Relaxed point defects in TaMo4 (I4/m)

Each is one defect in a periodic cell, named by the atoms that it adds and removes. Nearby atoms may have rearranged, and its site needn't be the most stable one. Unless it was free, the lattice is the bulk crystal's, which may come from another functional.

One Ta vacancy (Mo48Ta11), relaxed in r2SCAN:
59
Lattice="-7.1066 7.1066 0 7.1066 0 9.5297 14.2132 14.2132 19.0594" pbc="T T T"
Mo -0.715 2.137 1.572
Mo 1.396 2.832 3.167
Mo -1.4 4.269 3.171
Ta 3.553 3.549 4.767
Mo 0.711 4.954 4.775
Mo -2.166 6.384 4.789
Mo 4.278 1.381 6.358
Mo 2.824 5.713 6.358
Ta -0.052 7.087 6.391
Ta 3.549 3.547 7.94
Mo 4.946 6.392 7.937
Mo 2.129 7.821 7.95
Mo -0.728 9.24 7.962
Mo 5.715 4.27 9.527
Mo 2.839 5.707 9.524
Mo 4.263 8.502 9.522
Mo 1.4 9.941 9.525
Mo 7.829 4.953 11.114
Mo 4.946 6.394 11.133
Mo 2.131 7.817 11.097
Mo 6.391 9.273 11.113
Ta 3.559 10.668 11.11
Ta 7.106 7.106 12.718
Mo 4.272 8.508 12.7
Mo 8.504 9.94 12.71
Mo 5.71 11.381 12.703
Mo 2.834 12.814 12.714
Mo 9.255 7.821 14.302
Mo 6.383 9.251 14.306
Mo 7.829 12.058 14.292
Mo 4.952 13.495 14.267
Mo 11.373 8.502 15.882
Mo 8.5 9.927 15.888
Mo 5.71 11.38 15.881
Mo 9.945 12.816 15.884
Ta 7.107 14.214 15.881
Ta 10.673 10.678 17.468
Mo 7.822 12.047 17.468
Mo 9.302 14.904 17.468
Mo 6.403 16.371 17.469
Mo 11.388 15.589 19.049
Ta 14.213 7.109 19.059
Mo 12.822 11.39 19.052
Mo 9.947 12.819 19.055
Mo 8.506 17.049 19.058
Mo 7.105 21.314 19.054
Mo 14.923 12.072 20.633
Mo 12.082 13.501 20.589
Mo 9.275 14.922 20.642
Ta 10.662 17.76 20.642
Ta 14.211 14.212 22.234
Mo 11.378 15.609 22.236
Mo 9.935 19.921 22.219
Mo 16.373 14.927 23.819
Mo 13.493 16.375 23.823
Ta 10.663 17.772 23.826
Mo 15.613 17.045 25.409
Mo 12.823 18.489 25.412
Mo 14.915 19.175 27.021

One Mo vacancy (Mo47Ta12), relaxed in r2SCAN:
59
Lattice="-7.1066 7.1066 0 7.1066 0 9.5297 14.2132 14.2132 19.0594" pbc="T T T"
Mo -0.713 2.16 1.584
Mo 1.389 2.832 3.155
Mo -1.39 4.268 3.172
Mo 0.716 4.953 4.773
Mo -2.155 6.39 4.769
Mo 4.28 1.403 6.357
Mo 2.834 5.717 6.358
Ta 0.006 7.115 6.358
Ta 3.554 3.556 7.941
Mo 4.957 6.384 7.94
Mo 2.164 7.834 7.944
Mo -0.713 9.266 7.945
Mo 5.748 4.248 9.53
Mo 2.846 5.708 9.53
Ta 0.014 7.129 9.53
Ta 7.105 7.102 9.53
Mo 4.271 8.488 9.53
Mo 7.833 4.934 11.114
Mo 4.957 6.384 11.119
Mo 2.164 7.834 11.116
Mo 6.386 9.265 11.115
Ta 3.51 10.645 11.087
Ta 7.108 7.103 12.703
Mo 4.265 8.507 12.702
Mo 8.506 9.944 12.723
Mo 5.705 11.377 12.702
Mo 2.834 12.809 12.7
Mo 9.262 7.823 14.29
Mo 6.387 9.262 14.284
Ta 3.552 10.661 14.284
Ta 10.659 10.661 14.305
Mo 7.822 12.06 14.286
Mo 4.952 13.497 14.291
Mo 11.372 8.507 15.887
Mo 8.496 9.938 15.905
Mo 5.716 11.375 15.887
Mo 9.941 12.809 15.889
Ta 7.108 14.209 15.886
Ta 10.616 10.645 17.502
Mo 7.833 12.041 17.475
Mo 12.058 13.489 17.472
Mo 9.267 14.939 17.471
Mo 6.386 16.372 17.474
Mo 12.798 11.38 19.059
Mo 9.929 12.829 19.059
Mo 11.383 15.609 19.059
Mo 8.503 17.052 19.059
Mo 14.928 12.059 20.643
Mo 12.058 13.489 20.646
Mo 9.267 14.939 20.647
Ta 10.661 17.77 20.648
Ta 14.219 14.221 22.231
Mo 11.386 15.616 22.232
Mo 9.941 19.93 22.231
Mo 16.369 14.93 23.828
Mo 13.494 16.369 23.835
Mo 15.613 17.051 25.396
Mo 12.811 18.484 25.416
Mo 14.928 19.165 27.005
